Relaxed surfaces of LaNi2ZnAl4 (Immm)

Miller indices refer to the conventional cell with roughly a = 4.0 Å, b = 7.1 Å, c = 9.7 Å. A slab's termination, or an adsorbate's site, needn't be the most stable one. Unless it was free, the lattice is the bulk crystal's, which may come from another functional.

A (103) slab (16 Al, 4 La, 8 Ni and 4 Zn atoms), relaxed in RPBE:
32
Lattice="7.1531 0 0 -3.5765 7.7694 0 0 0 24.6207" pbc="T T F"
Ni 3.577 1.593 8.163
Zn 3.577 6.422 8.414
Al 2.238 3.601 8.514
Al 4.915 3.601 8.514
Al 1.319 0.977 8.621
Al 5.834 0.977 8.621
La 0 6.2 8.648
Ni 0 3.111 9.174
Ni 3.577 4.823 10.246
Zn 0 1.631 11.042
Al -2.236 6.856 10.997
Al 2.236 6.856 10.997
La 3.577 1.587 11.057
Al -1.349 4.175 11.096
Al 1.349 4.175 11.096
Ni 0 6.231 11.717
Ni 0 0.142 12.903
Al 1.349 2.197 13.524
Al 5.804 2.197 13.524
Zn 0 4.741 13.579
La 3.577 4.786 13.563
Al -1.34 7.286 13.623
Al 1.34 7.286 13.623
Ni 3.577 1.549 14.374
Ni 0 3.262 15.446
La 0 0.173 15.973
Al -1.319 5.396 16
Al 1.319 5.396 16
Al 2.238 2.772 16.106
Al 4.915 2.772 16.106
Zn 0 7.72 16.207
Ni 3.577 4.78 16.457

A (103) slab with O added as an adsorbate (16 Al, 4 La, 8 Ni, 1 O and 4 Zn atoms), relaxed in RPBE with the first 16 atoms held:
33
Lattice="7.1531 0 0 -3.5765 7.7694 0 0 0 24.6207" pbc="T T F"
Ni 3.577 1.593 6.913
Zn 3.577 6.422 7.164
Al 2.238 3.601 7.264
Al 4.915 3.601 7.264
Al 1.319 0.977 7.371
Al 5.834 0.977 7.371
La 0 6.2 7.398
Ni 0 3.111 7.924
Ni 3.577 4.823 8.996
Al -2.236 6.856 9.747
Al 2.236 6.856 9.747
Zn 0 1.631 9.792
La 3.577 1.587 9.807
Al -1.349 4.175 9.846
Al 1.349 4.175 9.846
Ni 0 6.231 10.467
Ni 0.012 0.117 11.64
Al 1.325 2.193 12.24
Al 5.799 2.145 12.325
Zn -0.044 4.738 12.296
La 3.617 4.746 12.353
Al -1.341 7.279 12.387
Al 1.353 7.259 12.389
Ni 3.542 1.523 13.059
Ni -0.008 3.255 14.132
Al 1.348 5.286 14.672
Al 2.223 2.698 14.787
Al -1.275 5.334 14.814
La -0.075 0.169 14.973
Al 4.961 2.582 15.035
Zn 0.083 7.697 15.017
Ni 3.623 4.652 15.196
O 5.25 1.034 15.944

A (103) slab with O added as an adsorbate (16 Al, 4 La, 8 Ni, 1 O and 4 Zn atoms), relaxed in RPBE with the first 16 atoms held:
33
Lattice="7.1531 0 0 -3.5765 7.7694 0 0 0 24.6207" pbc="T T F"
Ni 3.577 1.593 6.913
Zn 3.577 6.422 7.164
Al 2.238 3.601 7.264
Al 4.915 3.601 7.264
Al 1.319 0.977 7.371
Al 5.834 0.977 7.371
La 0 6.2 7.398
Ni 0 3.111 7.924
Ni 3.577 4.823 8.996
Al -2.236 6.856 9.747
Al 2.236 6.856 9.747
Zn 0 1.631 9.792
La 3.577 1.587 9.807
Al -1.349 4.175 9.846
Al 1.349 4.175 9.846
Ni 0 6.231 10.467
Ni 0.015 0.153 11.652
Al 1.325 2.211 12.282
Al 5.794 2.203 12.284
Zn 0.029 4.737 12.305
La 3.586 4.779 12.288
Al -1.337 7.268 12.405
Al 1.357 7.292 12.353
Ni 3.541 1.553 13.076
Ni -0.046 3.339 14.228
Al 1.374 5.429 14.717
Al 4.872 2.742 14.84
Al 2.231 2.853 14.812
Al -1.25 5.443 14.801
Zn 3.885 0.052 14.944
La 0.04 0.155 14.874
Ni 3.588 4.769 15.393
O -2.42 6.262 15.919
